Relaxed structures: Fm-3m Au(111) on Pnna SnWO4(010)

4 cells of Au(111) on 1 of SnWO4(010), with [1-21] along [001]; the film is strained by −1.1% and −4.3% in the plane and +3.6% along its normal. The learned potential PET-MAD placed the film on the substrate, for up to three pairs of terminations. DFT then relaxed up to 6 Å on each side of the interface, with the rest of the substrate held and the rest of the film rigid, and the same atoms of each slab alone.

The strained slab of Fm-3m Au(111) alone (Au20), relaxed in r2SCAN+rVV10:
20
Lattice="4.9797 0 0 0 5.5638 0 0 0 23.04" pbc="T T F"
Au 2.186 0.317 6.622
Au 4.676 1.708 6.622
Au 2.186 3.099 6.621
Au 4.676 4.49 6.621
Au 0.541 0.319 9.109
Au 3.031 1.71 9.109
Au 0.541 3.101 9.109
Au 3.031 4.492 9.109
Au 3.867 0.322 11.525
Au 1.378 1.712 11.525
Au 3.867 3.103 11.525
Au 1.378 4.494 11.525
Au 2.208 0.316 13.991
Au 4.698 1.707 13.991
Au 2.208 3.098 13.991
Au 4.698 4.489 13.991
Au 0.55 0.316 16.522
Au 3.04 1.707 16.522
Au 0.55 3.098 16.522
Au 3.04 4.489 16.522
